Relaxed structures: P63/mmc Co(10-11) on R-3 MgTiO3(0001)

4 cells of Co(10-11) on 2 of MgTiO3(0001), with [1-210] along [1-210]; the film is strained by +2.3% and −3.7% in the plane and +0.8% along its normal. The learned potential PET-MAD placed the film on the substrate, for up to three pairs of terminations. DFT then relaxed up to 6 Å on each side of the interface, with the rest of the substrate held and the rest of the film rigid, and the same atoms of each slab alone.

The interface (Co56Mg16O48Ti16), relaxed in r2SCAN+rVV10:
136
Lattice="5.0446 0 0 0 8.7375 0 0 0 44.8" pbc="T T F"
Mg 2.519 4.367 7.222
Mg 5.042 8.736 7.222
O 1.862 0.048 7.552
O 4.069 1.589 7.551
O 1.63 2.729 7.554
O 4.384 4.417 7.552
O 1.547 5.957 7.551
O 4.152 7.098 7.554
Ti 5.041 2.912 8.376
Ti 2.519 7.28 8.376
Ti 2.519 1.456 8.885
Ti 5.042 5.825 8.885
O 0.848 1.59 9.75
O 3.476 2.838 9.749
O 0.72 4.308 9.749
O 3.37 5.959 9.75
O 0.954 7.207 9.749
O 3.242 8.677 9.749
Mg 0 0.001 10.7
Mg 2.522 4.369 10.7
Mg 0 2.913 11.242
Mg 2.522 7.282 11.242
O 1.538 0.084 12.166
O 4.203 1.29 12.166
O 1.826 2.995 12.166
O 4.061 4.453 12.166
O 1.681 5.659 12.166
O 4.348 7.363 12.166
Ti 2.522 1.456 12.968
Ti 0 5.825 12.968
Ti 0 0 13.582
Ti 2.522 4.369 13.582
O 3.364 0.166 14.384
O 0.984 1.372 14.384
O 3.219 2.83 14.384
O 0.842 4.535 14.384
O 3.506 5.741 14.384
O 0.697 7.199 14.384
Mg 0 2.913 15.28
Mg 2.522 7.281 15.28
Mg 2.522 1.456 15.872
Mg 0 5.825 15.872
O 4.348 1.538 16.767
O 1.538 2.996 16.767
O 4.203 4.203 16.767
O 1.826 5.907 16.767
O 4.061 7.365 16.767
O 1.681 8.572 16.767
Ti 0 0 17.57
Ti 2.522 4.369 17.57
Ti 0 2.913 18.183
Ti 2.522 7.281 18.183
O 0.697 1.374 18.986
O 3.364 3.078 18.986
O 0.984 4.285 18.986
O 3.219 5.743 18.986
O 0.842 7.447 18.986
O 3.506 8.654 18.986
Mg 2.515 1.442 19.881
Mg 5.041 5.821 19.875
Mg 2.503 4.33 20.461
Mg 5.028 8.725 20.457
O 1.772 0.004 21.399
O 4.028 1.504 21.373
O 1.62 2.695 21.366
O 4.292 4.397 21.399
O 1.577 5.877 21.367
O 4.223 7.105 21.398
Ti 5.012 2.859 22.264
Ti 2.552 7.255 22.262
Ti 2.469 1.408 22.734
Ti 0.055 5.737 22.705
O 0.723 4.232 23.48
O 3.167 8.653 23.535
O 0.803 1.57 23.623
O 3.432 2.719 23.619
O 3.517 6.024 23.669
O 1.076 6.999 23.65
Mg 2.551 4.386 24.105
Mg 5.024 8.58 24.051
Co 0.514 2.009 25.747
Co 3.061 2.209 25.781
Co 3.749 6.427 25.763
Co 1.232 6.54 25.768
Co 2.671 8.571 26.285
Co 1.454 4.131 26.429
Co 4.081 4.131 26.427
Co 0.117 8.448 26.533
Co 1.521 1.325 27.746
Co 0.143 5.739 27.731
Co 2.65 5.674 27.729
Co 4.009 1.312 27.762
Co 0.201 3.294 28.266
Co 2.73 3.307 28.251
Co 1.463 7.677 28.26
Co 3.904 7.66 28.276
Co 0.2 0.411 29.685
Co 2.719 0.421 29.71
Co 1.427 4.786 29.686
Co 3.956 4.787 29.687
Co 1.452 2.426 30.117
Co 3.971 2.422 30.122
Co 0.17 6.793 30.119
Co 2.688 6.78 30.129
Co 0.179 3.847 31.643
Co 2.702 3.847 31.643
Co 1.441 8.216 31.643
Co 3.963 8.216 31.643
Co 0.179 1.502 31.96
Co 2.702 1.502 31.96
Co 1.441 5.87 31.96
Co 3.963 5.87 31.96
Co 1.441 2.879 33.543
Co 3.963 2.879 33.543
Co 0.179 7.248 33.543
Co 2.702 7.248 33.543
Co 1.441 0.533 33.859
Co 3.963 0.533 33.859
Co 0.179 4.902 33.859
Co 2.702 4.902 33.859
Co 0.179 1.911 35.442
Co 2.702 1.911 35.442
Co 1.441 6.279 35.442
Co 3.963 6.279 35.442
Co 1.441 3.934 35.758
Co 3.963 3.934 35.758
Co 0.179 8.303 35.758
Co 2.702 8.303 35.758
Co 1.441 0.943 37.341
Co 3.963 0.943 37.341
Co 0.179 5.311 37.341
Co 2.702 5.311 37.341
Co 0.179 2.965 37.658
Co 2.702 2.965 37.658
Co 1.441 7.334 37.658
Co 3.963 7.334 37.658

The strained slab of P63/mmc Co(10-11) alone (Co56), relaxed in r2SCAN+rVV10:
56
Lattice="5.0446 0 0 0 8.7375 0 0 0 25.6" pbc="T T F"
Co 0.149 2.079 6.943
Co 2.671 2.079 6.943
Co 1.41 6.448 6.943
Co 3.933 6.448 6.943
Co 1.41 4.128 7.335
Co 3.932 4.128 7.335
Co 0.149 8.497 7.335
Co 2.671 8.497 7.335
Co 1.41 1.181 8.81
Co 3.932 1.181 8.81
Co 0.149 5.55 8.81
Co 2.671 5.55 8.81
Co 0.149 3.197 9.22
Co 2.671 3.197 9.22
Co 1.41 7.566 9.22
Co 3.932 7.566 9.22
Co 0.149 0.24 10.727
Co 2.671 0.24 10.727
Co 1.41 4.609 10.727
Co 3.932 4.609 10.727
Co 1.41 2.256 11.093
Co 3.932 2.256 11.093
Co 0.149 6.625 11.093
Co 2.671 6.625 11.093
Co 0.149 3.643 12.642
Co 2.671 3.643 12.642
Co 1.41 8.012 12.642
Co 3.933 8.012 12.642
Co 0.149 1.297 12.958
Co 2.671 1.297 12.958
Co 1.41 5.666 12.958
Co 3.933 5.666 12.958
Co 1.41 2.675 14.541
Co 3.933 2.675 14.541
Co 0.149 7.044 14.541
Co 2.671 7.044 14.541
Co 1.41 0.329 14.857
Co 3.933 0.329 14.857
Co 0.149 4.698 14.857
Co 2.671 4.698 14.857
Co 0.149 1.707 16.44
Co 2.671 1.707 16.44
Co 1.41 6.075 16.44
Co 3.933 6.075 16.44
Co 1.41 3.73 16.757
Co 3.933 3.73 16.757
Co 0.149 8.098 16.757
Co 2.671 8.098 16.757
Co 1.41 0.738 18.339
Co 3.933 0.738 18.339
Co 0.149 5.107 18.339
Co 2.671 5.107 18.339
Co 0.149 2.761 18.656
Co 2.671 2.761 18.656
Co 1.41 7.13 18.656
Co 3.933 7.13 18.656
